Relaxed structures: I222 Ag2BaSnS4(001) on F-43m CdTe(110)

2 cells of Ag2BaSnS4(001) on 3 of CdTe(110), with [100] along [001]; the film is strained by −3.2% and −4.7% in the plane and +5.6% along its normal. The learned potential PET-MAD placed the film on the substrate, for up to three pairs of terminations. DFT then relaxed up to 6 Å on each side of the interface, with the rest of the substrate held and the rest of the film rigid, and the same atoms of each slab alone.

The interface (24 Ag, 12 Ba, 30 Cd, 48 S, 12 Sn and 30 Te atoms), relaxed in r2SCAN+rVV10:
156
Lattice="0 6.5269 0 -13.8457 0 0 0 0 61.44" pbc="T T F"
Te -9.233 5.041 6.77
Te -4.618 5.041 6.77
Te -0.002 5.041 6.77
Cd -11.542 3.733 7.577
Cd -6.927 3.733 7.577
Cd -2.311 3.733 7.577
Cd -9.231 6.459 9.19
Cd -4.616 6.459 9.19
Cd -0.001 6.459 9.19
Te -11.541 1.579 9.319
Te -6.926 1.579 9.319
Te -2.31 1.579 9.319
Cd -11.538 3.264 11.581
Cd -6.923 3.264 11.581
Cd -2.308 3.264 11.581
Te -9.23 4.895 11.581
Te -4.615 4.895 11.581
Te 0 4.895 11.581
Cd -9.23 0 13.889
Cd -4.615 0 13.889
Cd 0 0 13.889
Te -11.538 1.632 13.889
Te -6.923 1.632 13.889
Te -2.308 1.632 13.889
Cd -11.538 3.264 16.196
Cd -6.923 3.264 16.196
Cd -2.308 3.264 16.196
Te -9.23 4.895 16.196
Te -4.615 4.895 16.196
Te 0 4.895 16.196
Cd -9.23 0 18.504
Cd -4.615 0 18.504
Cd 0 0 18.504
Te -11.538 1.632 18.504
Te -6.923 1.632 18.504
Te -2.308 1.632 18.504
Cd -11.538 3.264 20.811
Cd -6.923 3.264 20.811
Cd -2.308 3.264 20.811
Te -9.23 4.895 20.811
Te -4.615 4.895 20.811
Te 0 4.895 20.811
Cd -9.23 0 23.119
Cd -4.615 0 23.119
Cd 0 0 23.119
Te -11.538 1.632 23.119
Te -6.923 1.632 23.119
Te -2.308 1.632 23.119
Cd -11.404 3.403 25.269
Te -0.015 4.792 25.351
Te -9.113 4.949 25.429
Cd -6.922 3.172 25.49
Cd -2.418 3.251 25.48
Te -4.678 4.957 25.557
Cd -13.777 0.371 27.129
Te -11.388 1.676 27.429
Cd -4.73 0.385 27.664
Te -2.237 1.688 27.813
Cd -9.2 6.445 27.808
Te -7.122 1.847 27.968
Ag -10.785 2.822 29.93
S -9.337 4.803 29.974
Ag -3.534 2.704 30.287
S -2.192 4.699 30.263
S -5.035 0.802 30.488
S -12.235 0.929 30.734
Sn -10.543 6.096 31.648
Ba -7.055 2.979 31.698
Sn -3.479 6.016 31.761
Ba -0.17 2.996 32.021
S -8.914 0.788 32.919
S -2.081 0.802 33.216
S -11.703 4.734 33.249
S -4.902 4.739 33.223
Ag -10.398 2.678 33.329
Ag -3.569 2.716 33.408
Ag -13.832 6.049 34.46
Ag -7 6.039 34.45
S -12.452 1.514 34.672
S -5.592 1.472 34.654
S -8.397 4.066 34.655
S -1.467 4.119 34.708
Sn -6.954 2.805 36.085
Sn -0.031 2.805 36.085
Ba -10.416 6.067 36.088
Ba -3.493 6.067 36.088
S -8.366 1.513 37.507
S -1.443 1.513 37.507
S -12.465 4.098 37.506
S -5.542 4.098 37.506
Ag -6.956 6.068 37.66
Ag -0.034 6.068 37.66
Ag -10.42 2.807 38.784
Ag -3.497 2.807 38.784
S -11.826 0.838 38.938
S -4.903 0.838 38.938
S -9.006 4.768 38.94
S -2.083 4.768 38.94
Ba -6.954 2.803 40.361
Ba -0.031 2.803 40.361
Sn -10.416 6.069 40.358
Sn -3.493 6.069 40.358
S -9.003 0.835 41.779
S -2.08 0.835 41.779
S -11.828 4.777 41.78
S -4.905 4.777 41.78
Ag -10.418 2.804 41.932
Ag -3.495 2.804 41.932
Ag -6.959 6.07 43.057
Ag -0.036 6.07 43.057
S -12.467 1.505 43.213
S -5.544 1.505 43.213
S -8.364 4.102 43.21
S -1.442 4.102 43.21
Sn -6.954 2.805 44.631
Sn -0.031 2.805 44.631
Ba -10.416 6.067 44.634
Ba -3.493 6.067 44.634
S -8.366 1.513 46.053
S -1.443 1.513 46.053
S -12.465 4.098 46.052
S -5.542 4.098 46.052
Ag -6.956 6.068 46.205
Ag -0.034 6.068 46.205
Ag -10.42 2.807 47.33
Ag -3.497 2.807 47.33
S -11.826 0.838 47.483
S -4.903 0.838 47.483
S -9.006 4.768 47.486
S -2.083 4.768 47.486
Ba -6.954 2.803 48.907
Ba -0.031 2.803 48.907
Sn -10.416 6.069 48.904
Sn -3.493 6.069 48.904
S -8.991 0.84 50.3
S -2.068 0.84 50.3
S -11.843 4.778 50.302
S -4.92 4.778 50.302
Ag -10.423 2.805 50.589
Ag -3.5 2.805 50.589
Ag -6.963 6.077 51.536
Ag -0.04 6.077 51.536
S -12.495 1.559 51.831
S -5.573 1.559 51.831
S -8.339 4.056 51.82
S -1.416 4.056 51.82
Ba -10.414 6.071 53
Ba -3.491 6.071 53
Sn -6.956 2.812 53.365
Sn -0.033 2.812 53.365
Ag -6.962 6.08 54.626
Ag -0.039 6.08 54.626
S -8.407 1.421 54.667
S -1.484 1.421 54.667
S -12.437 4.215 54.661
S -5.514 4.215 54.661

The strained slab of I222 Ag2BaSnS4(001) alone (24 Ag, 12 Ba, 48 S and 12 Sn atoms), relaxed in r2SCAN+rVV10:
96
Lattice="0 6.5269 0 -13.8457 0 0 0 0 38.4" pbc="T T F"
S -11.881 0.92 7.032
S -4.967 0.913 7.03
S -2.075 4.647 7.029
S -8.99 4.655 7.034
Ag -10.44 2.79 7.069
Ag -3.524 2.783 7.066
Sn -10.43 6.056 8.333
Sn -3.512 6.052 8.328
Ba -6.967 2.797 8.687
Ba -0.045 2.8 8.685
S -9.041 0.782 9.863
S -2.117 0.778 9.852
S -11.811 4.807 9.876
S -4.886 4.805 9.877
Ag -10.429 2.792 10.171
Ag -3.503 2.788 10.166
Ag -6.973 6.065 11.094
Ag -0.053 6.065 11.094
S -12.465 1.497 11.394
S -5.54 1.498 11.395
S -8.391 4.09 11.392
S -1.469 4.088 11.392
Sn -6.963 2.797 12.79
Sn -0.041 2.797 12.79
Ba -10.425 6.059 12.793
Ba -3.502 6.059 12.793
S -8.375 1.505 14.212
S -1.453 1.505 14.212
S -12.474 4.09 14.211
S -5.551 4.09 14.211
Ag -6.966 6.06 14.364
Ag -0.043 6.06 14.364
Ag -10.43 2.799 15.489
Ag -3.507 2.799 15.489
S -11.835 0.83 15.642
S -4.912 0.83 15.642
S -9.015 4.76 15.645
S -2.092 4.76 15.645
Ba -6.963 2.795 17.066
Ba -0.041 2.795 17.066
Sn -10.425 6.061 17.063
Sn -3.502 6.061 17.063
S -9.012 0.827 18.483
S -2.09 0.827 18.483
S -11.837 4.769 18.485
S -4.914 4.769 18.485
Ag -10.427 2.796 18.637
Ag -3.504 2.796 18.637
Ag -6.968 6.062 19.762
Ag -0.045 6.062 19.762
S -12.476 1.497 19.917
S -5.554 1.497 19.917
S -8.374 4.094 19.915
S -1.451 4.094 19.915
Sn -6.963 2.797 21.336
Sn -0.041 2.797 21.336
Ba -10.425 6.059 21.338
Ba -3.502 6.059 21.338
S -8.375 1.505 22.758
S -1.453 1.505 22.758
S -12.474 4.09 22.756
S -5.551 4.09 22.756
Ag -6.966 6.06 22.91
Ag -0.043 6.06 22.91
Ag -10.43 2.799 24.034
Ag -3.507 2.799 24.034
S -11.835 0.83 24.188
S -4.912 0.83 24.188
S -9.015 4.76 24.19
S -2.092 4.76 24.19
Ba -6.963 2.795 25.611
Ba -0.041 2.795 25.611
Sn -10.425 6.061 25.608
Sn -3.502 6.061 25.608
S -9 0.832 27.004
S -2.078 0.832 27.004
S -11.852 4.77 27.006
S -4.929 4.77 27.006
Ag -10.432 2.797 27.293
Ag -3.51 2.797 27.293
Ag -6.972 6.069 28.24
Ag -0.049 6.069 28.24
S -12.505 1.551 28.536
S -5.582 1.551 28.536
S -8.348 4.048 28.525
S -1.425 4.048 28.525
Ba -10.423 6.063 29.705
Ba -3.5 6.063 29.705
Sn -6.965 2.804 30.07
Sn -0.042 2.804 30.07
Ag -6.971 6.072 31.331
Ag -0.048 6.072 31.331
S -8.416 1.413 31.371
S -1.494 1.413 31.371
S -12.446 4.207 31.366
S -5.523 4.207 31.366
